Relaxed structures: BiClTe on MoS2

In the stack, the two sheets are strained by up to about 3% to share a cell.

The stack (Bi4Cl4Mo7S14Te4), relaxed in r2SCAN+rVV10:
33
Lattice="8.447 0 0 -4.2235 7.3153 0 0 0 24.0705" pbc="T T F"
S 3.62 0.698 7.006
S 0.604 1.741 7.006
S 6.032 2.786 7.006
S 3.018 3.831 7.007
S 0 4.876 7.002
S -3.018 5.922 7.005
S 2.414 6.968 7.006
Mo 0 0 8.557
Mo 5.431 1.045 8.557
Mo 2.413 2.09 8.558
Mo -0.604 3.134 8.554
Mo 4.826 4.181 8.557
Mo 1.811 5.225 8.555
Mo -1.207 6.271 8.552
S 3.624 0.696 10.106
S 0.602 1.741 10.109
S 6.032 2.79 10.107
S 3.016 3.83 10.111
S -0.002 4.876 10.094
S -3.014 5.925 10.104
S 2.414 6.965 10.109
Te 2.421 1.39 13.67
Te 6.646 1.389 13.669
Te 0.313 5.049 13.678
Te 4.531 5.044 13.67
Bi 0.31 0.171 15.448
Bi 4.534 0.17 15.449
Bi -1.802 3.827 15.449
Bi 2.423 3.828 15.45
Cl 0.308 2.608 17.078
Cl 4.534 2.609 17.078
Cl -1.802 6.267 17.078
Cl 2.422 6.267 17.078
